Relaxed structures: Cmcm La3TaO7(110) on P-6m2 GaSe(0001)

1 cell of La3TaO7(110) on 4 of GaSe(0001), with [1-10] along [1-100]; the film is strained by −3.0% and −3.3% in the plane and +2.4% along its normal. The learned potential PET-MAD placed the film on the substrate, for up to three pairs of terminations. DFT then relaxed up to 6 Å on each side of the interface, with the rest of the substrate held and the rest of the film rigid, and the same atoms of each slab alone.

The interface (32 Ga, 18 La, 42 O, 32 Se and 6 Ta atoms), relaxed in r2SCAN+rVV10:
130
Lattice="0 6.5122 0 -7.5196 0 0 0 0 64.8" pbc="T T F"
Se -3.761 0.003 6.697
Se -0.001 0.003 6.697
Se -5.641 3.259 6.697
Se -1.881 3.259 6.697
Ga -3.762 2.173 7.858
Ga -0.002 2.173 7.858
Ga -5.642 5.429 7.858
Ga -1.882 5.429 7.858
Ga -7.518 2.171 10.299
Ga -3.759 2.171 10.299
Ga -5.639 5.427 10.299
Ga -1.879 5.427 10.299
Se -3.76 0 11.46
Se 0 0 11.46
Se -5.64 3.256 11.46
Se -1.88 3.256 11.46
Se -5.64 1.085 14.727
Se -1.88 1.085 14.727
Se -3.76 4.341 14.727
Se 0 4.341 14.727
Ga -3.76 0 15.885
Ga 0 0 15.885
Ga -5.64 3.256 15.885
Ga -1.88 3.256 15.885
Ga -3.76 0 18.317
Ga 0 0 18.317
Ga -5.64 3.256 18.317
Ga -1.88 3.256 18.317
Se -5.64 1.085 19.475
Se -1.88 1.085 19.475
Se -3.76 4.341 19.475
Se 0 4.341 19.475
Se -3.76 0 22.742
Se 0 0 22.742
Se -5.64 3.256 22.742
Se -1.88 3.256 22.742
Ga -3.76 2.171 23.899
Ga 0 2.171 23.899
Ga -5.64 5.427 23.899
Ga -1.88 5.427 23.899
Ga -3.76 2.171 26.331
Ga 0 2.171 26.331
Ga -5.64 5.427 26.331
Ga -1.88 5.427 26.331
Se -3.76 0 27.488
Se 0 0 27.488
Se -5.64 3.256 27.488
Se -1.88 3.256 27.488
Se -5.64 1.085 30.755
Se -1.88 1.085 30.755
Se -3.76 4.341 30.755
Se 0 4.341 30.755
Ga 0.001 0.001 31.905
Ga -1.879 3.245 31.898
Ga -5.641 3.266 31.911
Ga -3.76 6.511 31.933
Ga -5.644 3.254 34.338
Ga -1.873 3.252 34.309
Ga -7.507 6.493 34.339
Ga -3.765 6.489 34.393
Se -5.645 1.102 35.513
Se -1.86 1.074 35.514
Se -3.733 4.295 35.493
Se -0.025 4.319 35.492
O -5.604 5.336 37.496
La -7.121 6.382 38.55
La -4.955 3.591 38.758
O -5.688 1.484 39.189
O -7.166 4.23 39.594
O -2.85 3.766 39.797
O -5.037 5.021 40.925
O -7.321 0.041 41.012
O -2.819 0.044 41.087
La -1.384 1.954 41.205
Ta -6.926 4.657 41.509
Ta -3.176 4.686 41.484
La -5.065 1.064 41.566
O -6.686 2.787 41.933
O -1.281 4.406 41.996
O -3.481 2.776 42.104
O -6.6 5.118 43.391
O -3.491 5.078 43.416
O -1.289 1.658 43.489
O -5.108 1.372 43.89
La -1.31 5.949 44.132
La -6.947 2.695 44.619
La -3.187 2.691 44.623
La -5.07 5.949 45.113
O -1.305 3.965 45.3
O -5.061 3.723 45.663
O -7.267 0.273 45.878
O -2.885 0.26 45.878
O -5.067 0.946 47.329
O -2.878 2.546 47.407
O -7.235 2.553 47.415
La -1.307 4.344 47.612
Ta -6.948 0.659 47.818
Ta -3.187 0.659 47.818
La -5.064 3.485 48.025
O -6.654 5.277 48.215
O -3.495 5.283 48.225
O -1.308 0.361 48.304
O -6.633 1.04 49.76
O -3.492 1.06 49.758
O -1.309 4.105 49.974
O -5.068 3.862 50.335
La -1.31 1.88 50.528
La -6.947 5.139 51.015
La -3.187 5.134 51.019
La -5.07 1.881 51.509
O -1.305 6.409 51.696
O -5.052 6.171 52.149
O -7.254 2.717 52.233
O -2.845 2.736 52.196
O -5.037 3.425 53.61
O -7.232 5.04 53.578
O -2.906 5.053 53.648
La -1.284 0.246 54.05
Ta -3.149 3.179 54.089
Ta -6.909 3.124 54.179
La -5.113 5.873 54.43
O -6.564 1.252 54.569
O -3.547 1.286 54.559
O -1.277 2.802 54.701
O -6.588 3.964 55.88
O -3.44 3.652 55.964
O -1.935 6.386 56.443
La -1.237 4.251 56.851
La -3.353 1.506 57.041
O -1.979 2.636 58.131

The strained slab of Cmcm La3TaO7(110) alone (18 La, 42 O and 6 Ta atoms), relaxed in r2SCAN+rVV10:
66
Lattice="0 6.5122 0 -7.5196 0 0 0 0 34.56" pbc="T T F"
O -5.7 5.137 6.915
La -7.102 6.255 8.007
La -4.973 3.506 8.226
O -5.658 1.367 8.61
O -7.173 4.125 9.086
O -2.835 3.713 9.248
O -5.029 4.953 10.385
O -7.303 6.477 10.48
O -2.804 6.49 10.538
La -1.365 1.886 10.666
Ta -3.161 4.62 10.936
La -5.048 0.996 11.022
Ta -6.912 4.587 10.987
O -6.67 2.712 11.408
O -1.271 4.338 11.466
O -3.468 2.709 11.554
O -6.593 5.038 12.87
O -3.482 5.014 12.871
O -1.28 1.59 12.95
O -5.094 1.301 13.349
La -1.3 5.88 13.594
La -6.936 2.627 14.082
La -3.176 2.622 14.086
La -5.06 5.881 14.575
O -1.294 3.897 14.763
O -5.051 3.655 15.125
O -7.256 0.204 15.34
O -2.874 0.192 15.34
O -5.057 0.877 16.791
O -7.224 2.485 16.877
O -2.867 2.478 16.869
La -1.296 4.275 17.074
Ta -6.937 0.591 17.28
Ta -3.177 0.591 17.28
La -5.054 3.416 17.487
O -6.643 5.208 17.677
O -3.485 5.214 17.687
O -1.298 0.292 17.766
O -6.623 0.972 19.222
O -3.481 0.991 19.22
O -1.298 4.037 19.436
O -5.057 3.794 19.797
La -1.3 1.812 19.99
La -6.936 5.07 20.477
La -3.176 5.066 20.481
La -5.06 1.812 20.971
O -1.294 6.34 21.159
O -5.042 6.103 21.611
O -7.244 2.648 21.695
O -2.834 2.667 21.658
O -7.221 4.971 23.041
O -5.027 3.356 23.073
O -2.895 4.984 23.11
La -1.273 0.178 23.513
Ta -6.899 3.056 23.641
Ta -3.138 3.11 23.551
La -5.102 5.804 23.893
O -6.554 1.183 24.031
O -3.536 1.218 24.021
O -1.266 2.733 24.163
O -6.578 3.896 25.342
O -3.43 3.583 25.426
O -1.924 6.318 25.905
La -1.226 4.183 26.313
La -3.343 1.437 26.503
O -1.968 2.567 27.593

The interface (32 Ga, 18 La, 42 O, 32 Se and 6 Ta atoms), relaxed in r2SCAN+rVV10:
130
Lattice="0 6.5122 0 -7.5196 0 0 0 0 64.8" pbc="T T F"
Se -5.641 1.089 6.697
Se -1.881 1.089 6.697
Se -3.761 4.345 6.697
Se -0.001 4.345 6.697
Ga -3.762 0.003 7.859
Ga -0.002 0.003 7.859
Ga -5.642 3.259 7.859
Ga -1.882 3.259 7.859
Ga -7.519 0 10.3
Ga -3.759 0 10.3
Ga -5.639 3.256 10.3
Ga -1.879 3.256 10.3
Se -5.64 1.085 11.46
Se -1.88 1.085 11.46
Se -3.76 4.341 11.46
Se 0 4.341 11.46
Se -3.76 0 14.727
Se 0 0 14.727
Se -5.64 3.256 14.727
Se -1.88 3.256 14.727
Ga -3.76 2.171 15.885
Ga 0 2.171 15.885
Ga -5.64 5.427 15.885
Ga -1.88 5.427 15.885
Ga -3.76 2.171 18.316
Ga 0 2.171 18.316
Ga -5.64 5.427 18.316
Ga -1.88 5.427 18.316
Se -3.76 0 19.473
Se 0 0 19.473
Se -5.64 3.256 19.473
Se -1.88 3.256 19.473
Se -5.64 1.085 22.74
Se -1.88 1.085 22.74
Se -3.76 4.341 22.74
Se 0 4.341 22.74
Ga -3.76 0 23.898
Ga 0 0 23.898
Ga -5.64 3.256 23.898
Ga -1.88 3.256 23.898
Ga -3.76 0 26.33
Ga 0 0 26.33
Ga -5.64 3.256 26.33
Ga -1.88 3.256 26.33
Se -5.64 1.085 27.488
Se -1.88 1.085 27.488
Se -3.76 4.341 27.488
Se 0 4.341 27.488
Se -3.76 0 30.755
Se 0 0 30.755
Se -5.64 3.256 30.755
Se -1.88 3.256 30.755
Ga -3.759 2.16 31.899
Ga -0.001 2.181 31.91
Ga -5.639 5.426 31.933
Ga -1.879 5.428 31.905
Ga -3.749 2.167 34.311
Ga -0.004 2.17 34.336
Ga -1.866 5.409 34.339
Ga -5.644 5.405 34.393
Se -0.004 0.02 35.511
Se -5.612 3.211 35.492
Se -1.901 3.236 35.495
Se -3.739 6.501 35.515
O -7.475 4.282 37.496
La -1.467 5.334 38.554
La -6.817 2.545 38.761
O -0.032 0.438 39.188
O -1.508 3.185 39.6
O -4.708 2.725 39.797
O -6.895 3.979 40.927
O -1.659 5.511 41.017
O -4.676 5.515 41.084
La -3.24 0.913 41.206
Ta -5.033 3.645 41.484
Ta -1.263 3.615 41.513
La -6.921 0.022 41.567
O -1.023 1.744 41.937
O -3.139 3.364 41.999
O -5.338 1.735 42.103
O -5.349 4.038 43.415
O -0.939 4.074 43.396
O -3.147 0.617 43.491
O -6.965 0.33 43.891
La -3.168 4.907 44.134
La -5.044 1.65 44.625
La -1.285 1.654 44.621
La -6.928 4.908 45.114
O -3.163 2.924 45.302
O -6.919 2.682 45.664
O -4.742 5.731 45.879
O -1.605 5.744 45.879
O -6.925 6.417 47.331
O -4.735 1.505 47.408
O -1.572 1.512 47.416
La -3.164 3.303 47.614
Ta -5.045 6.13 47.82
Ta -1.286 6.13 47.82
La -6.922 2.444 48.027
O -5.353 4.241 48.226
O -0.992 4.235 48.217
O -3.166 5.832 48.306
O -5.349 0.019 49.759
O -0.971 6.511 49.762
O -3.166 3.064 49.975
O -6.925 2.821 50.336
La -3.168 0.839 50.529
La -5.044 4.093 51.021
La -1.285 4.098 51.017
La -6.928 0.839 51.51
O -3.163 5.367 51.698
O -4.702 1.694 52.197
O -1.592 1.676 52.234
O -6.91 5.13 52.15
O -6.895 2.384 53.612
O -4.763 4.012 53.65
O -1.57 3.998 53.58
Ta -5.006 2.137 54.09
La -3.141 5.717 54.052
Ta -1.247 2.083 54.181
La -6.97 4.831 54.432
O -5.404 0.245 54.561
O -0.902 0.211 54.571
O -3.134 1.761 54.703
O -0.926 2.923 55.882
O -5.298 2.611 55.966
O -3.792 5.345 56.445
La -3.094 3.21 56.852
La -5.211 0.465 57.042
O -3.836 1.595 58.132

The interface (32 Ga, 18 La, 42 O, 32 Se and 6 Ta atoms), relaxed in r2SCAN+rVV10:
130
Lattice="0 6.5122 0 -7.5196 0 0 0 0 64" pbc="T T F"
Se -3.761 0.003 7.023
Se -0.001 0.003 7.023
Se -5.641 3.259 7.023
Se -1.881 3.259 7.023
Ga -3.762 2.173 8.185
Ga -0.002 2.173 8.185
Ga -5.642 5.429 8.185
Ga -1.882 5.429 8.185
Ga -7.518 2.171 10.625
Ga -3.759 2.171 10.625
Ga -5.639 5.427 10.625
Ga -1.879 5.427 10.625
Se -3.76 0 11.786
Se 0 0 11.786
Se -5.64 3.256 11.786
Se -1.88 3.256 11.786
Se -5.64 1.085 15.053
Se -1.88 1.085 15.053
Se -3.76 4.341 15.053
Se 0 4.341 15.053
Ga -3.76 0 16.211
Ga 0 0 16.211
Ga -5.64 3.256 16.211
Ga -1.88 3.256 16.211
Ga -3.76 0 18.643
Ga 0 0 18.643
Ga -5.64 3.256 18.643
Ga -1.88 3.256 18.643
Se -5.64 1.085 19.802
Se -1.88 1.085 19.802
Se -3.76 4.341 19.802
Se 0 4.341 19.802
Se -3.76 0 23.068
Se 0 0 23.068
Se -5.64 3.256 23.068
Se -1.88 3.256 23.068
Ga -3.76 2.171 24.226
Ga 0 2.171 24.226
Ga -5.64 5.427 24.226
Ga -1.88 5.427 24.226
Ga -3.76 2.171 26.657
Ga 0 2.171 26.657
Ga -5.64 5.427 26.657
Ga -1.88 5.427 26.657
Se -3.76 0 27.814
Se 0 0 27.814
Se -5.64 3.256 27.814
Se -1.88 3.256 27.814
Se -5.64 1.085 31.081
Se -1.88 1.085 31.081
Se -3.76 4.341 31.081
Se 0 4.341 31.081
Ga -5.635 3.257 32.245
Ga -3.76 6.508 32.236
Ga 0 6.51 32.224
Ga -1.884 3.263 32.261
Ga -0.027 6.506 34.647
Ga -5.614 3.31 34.683
Ga -1.894 3.254 34.717
Ga -3.768 6.44 34.67
Se -5.652 1.078 35.799
Se -1.905 1.057 35.818
Se -7.513 4.352 35.846
Se -3.754 4.327 35.926
La -0.262 2.146 38.569
O -1.906 3.363 38.61
La -5.524 5.636 38.832
O -5.936 3.546 39.084
O -0.163 6.396 39.409
O -3.515 6.044 39.695
O -5.666 0.629 40.877
O -0.42 2.159 40.902
La -2.087 4.032 40.939
O -3.478 2.159 41.312
Ta -0.064 0.234 41.404
Ta -3.83 0.281 41.488
La -5.713 3.12 41.571
O -7.307 4.886 41.708
O -1.914 6.484 41.886
O -4.169 4.881 41.953
O -7.22 0.725 43.255
O -4.128 0.573 43.433
O -1.902 3.776 43.453
O -5.751 3.498 43.847
La -1.953 1.556 44.068
La -3.83 4.811 44.559
La -0.071 4.815 44.555
La -5.714 1.557 45.049
O -1.948 6.085 45.236
O -5.705 5.843 45.598
O -3.528 2.38 45.813
O -0.391 2.393 45.813
O -5.711 3.065 47.265
O -3.521 4.666 47.343
O -0.358 4.673 47.35
La -1.95 6.463 47.548
Ta -3.831 2.779 47.754
Ta -0.072 2.779 47.754
La -5.708 5.605 47.961
O -7.297 0.884 48.151
O -4.139 0.89 48.16
O -1.952 2.481 48.24
O -7.277 3.16 49.696
O -4.135 3.18 49.694
O -1.952 6.225 49.909
O -5.711 5.982 50.27
La -1.953 4 50.464
La -3.83 0.742 50.955
La -0.071 0.746 50.951
La -5.714 4 51.444
O -1.948 2.016 51.632
O -5.656 1.78 52.037
O -0.363 4.982 52.056
O -3.445 4.807 52.249
O -0.419 0.664 53.578
O -5.659 5.577 53.588
O -3.525 0.654 53.758
La -1.953 2.435 53.92
Ta -0.042 5.265 54.018
O -7.244 3.38 54.149
Ta -3.809 5.306 54.108
La -5.825 1.527 54.527
O -4.161 3.396 54.595
O -1.889 4.935 54.626
O -7.234 5.95 55.81
O -3.898 5.652 56.095
O -2.213 1.998 56.43
La -1.741 6.432 56.611
O -5.661 2.179 56.767
La -4.069 3.381 56.974

The strained slab of Cmcm La3TaO7(110) alone (18 La, 42 O and 6 Ta atoms), relaxed in r2SCAN+rVV10:
66
Lattice="0 6.5122 0 -7.5196 0 0 0 0 32" pbc="T T F"
La -0.476 2.125 6.789
O -2.016 3.474 7.021
La -5.355 5.559 7.245
O -6.136 3.475 7.262
O -3.47 0.329 7.717
O -0.026 6.404 7.67
O -5.674 0.726 9.242
O -0.5 2.131 9.161
La -2.041 4.029 9.25
O -4.317 4.973 9.359
Ta -0.023 0.239 9.648
Ta -3.747 0.443 9.603
La -5.786 3.135 9.732
O -3.51 2.295 9.872
O -7.319 4.899 10.035
O -1.924 6.435 10.066
O -7.271 0.718 11.536
O -4.105 0.353 11.623
O -1.927 3.791 11.726
O -5.702 3.491 12.036
La -1.957 1.533 12.308
La -3.834 4.787 12.799
La -0.074 4.792 12.795
La -5.717 1.533 13.289
O -1.952 6.061 13.476
O -5.708 5.819 13.839
O -3.532 2.357 14.054
O -0.394 2.369 14.054
O -5.714 3.042 15.505
O -3.525 4.642 15.583
O -0.362 4.649 15.591
La -1.954 6.44 15.788
Ta -3.834 2.755 15.994
Ta -0.075 2.756 15.994
La -5.711 5.581 16.201
O -7.301 0.861 16.391
O -4.142 0.867 16.401
O -1.955 2.457 16.48
O -7.28 3.137 17.936
O -4.139 3.156 17.934
O -1.956 6.201 18.15
O -5.715 5.959 18.511
La -1.957 3.976 18.704
La -3.834 0.719 19.195
La -0.074 0.723 19.191
La -5.717 3.977 19.685
O -1.952 1.993 19.872
O -5.659 1.756 20.277
O -0.366 4.959 20.296
O -3.449 4.783 20.49
O -0.422 0.64 21.819
O -5.662 5.554 21.829
O -3.528 0.631 21.999
La -1.956 2.412 22.16
Ta -0.046 5.242 22.259
Ta -3.813 5.283 22.348
O -7.248 3.356 22.39
La -5.829 1.504 22.768
O -4.165 3.373 22.835
O -1.893 4.912 22.866
O -7.238 5.927 24.051
O -3.901 5.629 24.335
O -2.217 1.974 24.67
La -1.745 6.409 24.851
O -5.664 2.156 25.008
La -4.072 3.358 25.214
